Relaxed surfaces of La4Te2Br3 (P-3m1)

Miller indices refer to the conventional cell with roughly a = 4.5 Å, c = 17.9 Å. A slab's termination, or an adsorbate's site, needn't be the most stable one. Unless it was free, the lattice is the bulk crystal's, which may come from another functional.

A (0001) slab (3 Br, 4 La and 2 Te atoms), relaxed in RPBE:
9
Lattice="4.4688 0 0 -2.2344 3.8701 0 0 0 29.7709" pbc="T T F"
Br 2.234 1.29 7.384
La 0 0 9.204
Te 0 2.58 11.049
La 2.234 1.29 12.892
Br 0 0 14.885
La 0 2.58 16.879
Te 2.234 1.29 18.721
La 0 0 20.567
Br 0 2.58 22.387

A (0001) slab with H added as an adsorbate (9 Br, 1 H, 12 La and 6 Te atoms), relaxed in RPBE with the first 21 atoms held:
28
Lattice="0 7.7402 0 -6.7032 3.8701 0 0 0 29.7709" pbc="T T F"
Br -2.234 1.29 6.134
Br -4.469 5.16 6.134
Br 0 5.16 6.134
La 0 0 7.954
La -2.234 3.87 7.954
La -4.469 7.74 7.954
Te -4.469 2.58 9.799
Te 0 2.58 9.799
Te -2.234 6.45 9.799
La -2.234 1.29 11.642
La -4.469 5.16 11.642
La 0 5.16 11.642
Br 0 0 13.635
Br -2.234 3.87 13.635
Br -4.469 7.74 13.635
La -4.469 2.58 15.629
La 0 2.58 15.629
La -2.234 6.45 15.629
Te -2.234 1.29 17.471
Te -4.469 5.16 17.471
Te 0 5.16 17.471
La -2.234 3.87 19.297
La -4.469 7.74 19.297
La 0 0 19.646
Br -4.258 2.458 21.104
Br 0 2.824 21.104
Br -2.446 6.328 21.104
H 0 0 21.689

A (0001) slab with H added as an adsorbate (9 Br, 1 H, 12 La and 6 Te atoms), relaxed in RPBE with the first 21 atoms held:
28
Lattice="0 7.7402 0 -6.7032 3.8701 0 0 0 29.7709" pbc="T T F"
Br -2.234 1.29 6.134
Br -4.469 5.16 6.134
Br 0 5.16 6.134
La 0 0 7.954
La -2.234 3.87 7.954
La -4.469 7.74 7.954
Te -4.469 2.58 9.799
Te 0 2.58 9.799
Te -2.234 6.45 9.799
La -2.234 1.29 11.642
La -4.469 5.16 11.642
La 0 5.16 11.642
Br 0 0 13.635
Br -2.234 3.87 13.635
Br -4.469 7.74 13.635
La -4.469 2.58 15.629
La 0 2.58 15.629
La -2.234 6.45 15.629
Te -2.234 1.29 17.471
Te -4.469 5.16 17.471
Te 0 5.16 17.471
La -0.201 0.117 19.48
La -2.234 3.637 19.48
La -4.271 7.855 19.478
H -2.235 1.29 20.161
Br -2.236 6.205 21.238
Br -6.493 6.571 21.243
Br -4.682 10.441 21.238

A (0001) slab with OH added as an adsorbate (9 Br, 1 H, 12 La, 1 O and 6 Te atoms), relaxed in RPBE with the first 21 atoms held:
29
Lattice="0 7.7402 0 -6.7032 3.8701 0 0 0 29.7709" pbc="T T F"
Br -2.234 1.29 6.134
Br -4.469 5.16 6.134
Br 0 5.16 6.134
La 0 0 7.954
La -2.234 3.87 7.954
La -4.469 7.74 7.954
Te -4.469 2.58 9.799
Te 0 2.58 9.799
Te -2.234 6.45 9.799
La -2.234 1.29 11.642
La -4.469 5.16 11.642
La 0 5.16 11.642
Br 0 0 13.635
Br -2.234 3.87 13.635
Br -4.469 7.74 13.635
La -4.469 2.58 15.629
La 0 2.58 15.629
La -2.234 6.45 15.629
Te -2.234 1.29 17.471
Te -4.469 5.16 17.471
Te 0 5.16 17.471
La -2.057 3.974 19.484
La -0.001 7.534 19.484
La -4.647 7.843 19.484
O -0.002 5.161 20.459
Br 0.001 2.18 21.314
Br -4.122 2.78 21.314
Br -2.582 6.651 21.315
H -0.002 5.161 21.433

A (0001) slab (9 Br, 12 La and 6 Te atoms), relaxed in RPBE with the first 21 atoms held:
27
Lattice="0 7.7402 0 -6.7032 3.8701 0 0 0 29.7709" pbc="T T F"
Br -2.234 1.29 6.134
Br -4.469 5.16 6.134
Br 0 5.16 6.134
La 0 0 7.954
La -2.234 3.87 7.954
La -4.469 7.74 7.954
Te -4.469 2.58 9.799
Te 0 2.58 9.799
Te -2.234 6.45 9.799
La -2.234 1.29 11.642
La -4.469 5.16 11.642
La 0 5.16 11.642
Br 0 0 13.635
Br -2.234 3.87 13.635
Br -4.469 7.74 13.635
La -4.469 2.58 15.629
La 0 2.58 15.629
La -2.234 6.45 15.629
Te -2.234 1.29 17.471
Te -4.469 5.16 17.471
Te 0 5.16 17.471
La 0 0.006 19.316
La -2.24 3.867 19.316
La -4.463 7.737 19.317
Br 0 2.581 21.134
Br -2.233 6.449 21.134
Br -4.47 10.32 21.134

A (0001) slab with O added as an adsorbate (9 Br, 12 La, 1 O and 6 Te atoms), relaxed in RPBE with the first 21 atoms held:
28
Lattice="0 7.7402 0 -6.7032 3.8701 0 0 0 29.7709" pbc="T T F"
Br -2.234 1.29 6.134
Br -4.469 5.16 6.134
Br 0 5.16 6.134
La 0 0 7.954
La -2.234 3.87 7.954
La -4.469 7.74 7.954
Te -4.469 2.58 9.799
Te 0 2.58 9.799
Te -2.234 6.45 9.799
La -2.234 1.29 11.642
La -4.469 5.16 11.642
La 0 5.16 11.642
Br 0 0 13.635
Br -2.234 3.87 13.635
Br -4.469 7.74 13.635
La -4.469 2.58 15.629
La 0 2.58 15.629
La -2.234 6.45 15.629
Te -2.234 1.29 17.471
Te -4.469 5.16 17.471
Te 0 5.16 17.471
La -2.234 3.975 19.386
La -4.05 7.578 19.741
La -0.418 7.578 19.741
O -2.234 6.17 19.849
Br -4.594 2.792 21.126
Br -6.578 6.662 21.126
Br -2.234 8.08 22.177

A (0001) slab with O added as an adsorbate (9 Br, 12 La, 1 O and 6 Te atoms), relaxed in RPBE with the first 21 atoms held:
28
Lattice="0 7.7402 0 -6.7032 3.8701 0 0 0 29.7709" pbc="T T F"
Br -2.234 1.29 6.134
Br -4.469 5.16 6.134
Br 0 5.16 6.134
La 0 0 7.954
La -2.234 3.87 7.954
La -4.469 7.74 7.954
Te -4.469 2.58 9.799
Te 0 2.58 9.799
Te -2.234 6.45 9.799
La -2.234 1.29 11.642
La -4.469 5.16 11.642
La 0 5.16 11.642
Br 0 0 13.635
Br -2.234 3.87 13.635
Br -4.469 7.74 13.635
La -4.469 2.58 15.629
La 0 2.58 15.629
La -2.234 6.45 15.629
Te -2.234 1.29 17.471
Te -4.469 5.16 17.471
Te 0 5.16 17.471
La -1.913 4.058 19.688
La -0.002 7.368 19.688
La -4.793 7.928 19.69
O 0 5.16 20.381
Br -0.005 2.153 21.379
Br -4.102 2.798 21.379
Br -2.604 6.664 21.38

A (0001) slab with CO added as an adsorbate (9 Br, 1 C, 12 La, 1 O and 6 Te atoms), relaxed in RPBE with the first 21 atoms held:
29
Lattice="0 7.7402 0 -6.7032 3.8701 0 0 0 29.7709" pbc="T T F"
Br -2.234 1.29 6.134
Br -4.469 5.16 6.134
Br 0 5.16 6.134
La 0 0 7.954
La -2.234 3.87 7.954
La -4.469 7.74 7.954
Te -4.469 2.58 9.799
Te 0 2.58 9.799
Te -2.234 6.45 9.799
La -2.234 1.29 11.642
La -4.469 5.16 11.642
La 0 5.16 11.642
Br 0 0 13.635
Br -2.234 3.87 13.635
Br -4.469 7.74 13.635
La -4.469 2.58 15.629
La 0 2.58 15.629
La -2.234 6.45 15.629
Te -2.234 1.29 17.471
Te -4.469 5.16 17.471
Te 0 5.16 17.471
La -0.001 0 19.317
La -2.235 3.87 19.316
La -4.47 7.74 19.316
Br -4.469 2.58 21.134
Br -0.002 2.58 21.137
Br -2.236 6.45 21.134
O -0.321 4.23 25.446
C -0.053 3.153 25.707

A (0001) slab with CO added as an adsorbate (9 Br, 1 C, 12 La, 1 O and 6 Te atoms), relaxed in RPBE with the first 21 atoms held:
29
Lattice="0 7.7402 0 -6.7032 3.8701 0 0 0 29.7709" pbc="T T F"
Br -2.234 1.29 6.134
Br -4.469 5.16 6.134
Br 0 5.16 6.134
La 0 0 7.954
La -2.234 3.87 7.954
La -4.469 7.74 7.954
Te -4.469 2.58 9.799
Te 0 2.58 9.799
Te -2.234 6.45 9.799
La -2.234 1.29 11.642
La -4.469 5.16 11.642
La 0 5.16 11.642
Br 0 0 13.635
Br -2.234 3.87 13.635
Br -4.469 7.74 13.635
La -4.469 2.58 15.629
La 0 2.58 15.629
La -2.234 6.45 15.629
Te -2.234 1.29 17.471
Te -4.469 5.16 17.471
Te 0 5.16 17.471
La -2.234 3.87 19.269
La -4.469 7.74 19.269
La 0 0 19.463
Br -4.272 2.466 21.12
Br 0 2.805 21.12
Br -2.431 6.337 21.121
C -6.701 11.607 22.527
O -6.7 11.605 23.669

A (0001) slab with CO added as an adsorbate (9 Br, 1 C, 12 La, 1 O and 6 Te atoms), relaxed in RPBE with the first 21 atoms held:
29
Lattice="0 7.7402 0 -6.7032 3.8701 0 0 0 29.7709" pbc="T T F"
Br -2.234 1.29 6.134
Br -4.469 5.16 6.134
Br 0 5.16 6.134
La 0 0 7.954
La -2.234 3.87 7.954
La -4.469 7.74 7.954
Te -4.469 2.58 9.799
Te 0 2.58 9.799
Te -2.234 6.45 9.799
La -2.234 1.29 11.642
La -4.469 5.16 11.642
La 0 5.16 11.642
Br 0 0 13.635
Br -2.234 3.87 13.635
Br -4.469 7.74 13.635
La -4.469 2.58 15.629
La 0 2.58 15.629
La -2.234 6.45 15.629
Te -2.234 1.29 17.471
Te -4.469 5.16 17.471
Te 0 5.16 17.471
La -2.125 3.854 19.71
La -0.467 7.499 19.862
La -4.198 8.416 19.966
C -2.101 1.492 20.378
O -0.831 1.978 20.443
Br -4.626 3.436 21.415
Br -2.826 6.307 21.513
Br -6.64 8.46 21.763

A (0001) slab with N added as an adsorbate (9 Br, 12 La, 1 N and 6 Te atoms), relaxed in RPBE with the first 21 atoms held:
28
Lattice="0 7.7402 0 -6.7032 3.8701 0 0 0 29.7709" pbc="T T F"
Br -2.234 1.29 6.134
Br -4.469 5.16 6.134
Br 0 5.16 6.134
La 0 0 7.954
La -2.234 3.87 7.954
La -4.469 7.74 7.954
Te -4.469 2.58 9.799
Te 0 2.58 9.799
Te -2.234 6.45 9.799
La -2.234 1.29 11.642
La -4.469 5.16 11.642
La 0 5.16 11.642
Br 0 0 13.635
Br -2.234 3.87 13.635
Br -4.469 7.74 13.635
La -4.469 2.58 15.629
La 0 2.58 15.629
La -2.234 6.45 15.629
Te -2.234 1.29 17.471
Te -4.469 5.16 17.471
Te 0 5.16 17.471
La -1.874 4.073 19.835
La -4.819 7.942 19.826
La -6.699 11.197 19.835
N -6.699 9.028 20.359
Br -4.073 2.802 21.493
Br -6.698 5.996 21.493
Br -2.624 6.675 21.493

A (0001) slab with N added as an adsorbate (9 Br, 12 La, 1 N and 6 Te atoms), relaxed in RPBE with the first 21 atoms held:
28
Lattice="0 7.7402 0 -6.7032 3.8701 0 0 0 29.7709" pbc="T T F"
Br -2.234 1.29 6.134
Br -4.469 5.16 6.134
Br 0 5.16 6.134
La 0 0 7.954
La -2.234 3.87 7.954
La -4.469 7.74 7.954
Te -4.469 2.58 9.799
Te 0 2.58 9.799
Te -2.234 6.45 9.799
La -2.234 1.29 11.642
La -4.469 5.16 11.642
La 0 5.16 11.642
Br 0 0 13.635
Br -2.234 3.87 13.635
Br -4.469 7.74 13.635
La -4.469 2.58 15.629
La 0 2.58 15.629
La -2.234 6.45 15.629
Te -2.234 1.29 17.471
Te -4.469 5.16 17.471
Te 0 5.16 17.471
La 0 0.187 19.493
N 0 2.331 19.908
La -1.785 3.672 19.889
La -4.919 7.542 19.889
Br -4.358 2.813 21.181
Br -2.345 6.683 21.181
Br 0 4.298 22.3

A (0001) slab with C added as an adsorbate (9 Br, 1 C, 12 La and 6 Te atoms), relaxed in RPBE with the first 21 atoms held:
28
Lattice="0 7.7402 0 -6.7032 3.8701 0 0 0 29.7709" pbc="T T F"
Br -2.234 1.29 6.134
Br -4.469 5.16 6.134
Br 0 5.16 6.134
La 0 0 7.954
La -2.234 3.87 7.954
La -4.469 7.74 7.954
Te -4.469 2.58 9.799
Te 0 2.58 9.799
Te -2.234 6.45 9.799
La -2.234 1.29 11.642
La -4.469 5.16 11.642
La 0 5.16 11.642
Br 0 0 13.635
Br -2.234 3.87 13.635
Br -4.469 7.74 13.635
La -4.469 2.58 15.629
La 0 2.58 15.629
La -2.234 6.45 15.629
Te -2.234 1.29 17.471
Te -4.469 5.16 17.471
Te 0 5.16 17.471
La -0.22 0.127 19.653
La -2.234 3.616 19.653
La -4.248 7.867 19.653
C -2.234 1.29 19.758
Br -4.755 2.745 21.41
Br -2.234 6.12 21.41
Br -6.417 6.615 21.41

A (0001) slab with C added as an adsorbate (9 Br, 1 C, 12 La and 6 Te atoms), relaxed in RPBE with the first 21 atoms held:
28
Lattice="0 7.7402 0 -6.7032 3.8701 0 0 0 29.7709" pbc="T T F"
Br -2.234 1.29 6.134
Br -4.469 5.16 6.134
Br 0 5.16 6.134
La 0 0 7.954
La -2.234 3.87 7.954
La -4.469 7.74 7.954
Te -4.469 2.58 9.799
Te 0 2.58 9.799
Te -2.234 6.45 9.799
La -2.234 1.29 11.642
La -4.469 5.16 11.642
La 0 5.16 11.642
Br 0 0 13.635
Br -2.234 3.87 13.635
Br -4.469 7.74 13.635
La -4.469 2.58 15.629
La 0 2.58 15.629
La -2.234 6.45 15.629
Te -2.234 1.29 17.471
Te -4.469 5.16 17.471
Te 0 5.16 17.471
La 0 0.385 19.892
C 0 2.582 19.915
La -1.902 3.679 19.891
La -4.801 7.549 19.891
Br -4.153 4.979 21.616
Br 0 5.527 21.616
Br -2.551 8.849 21.616
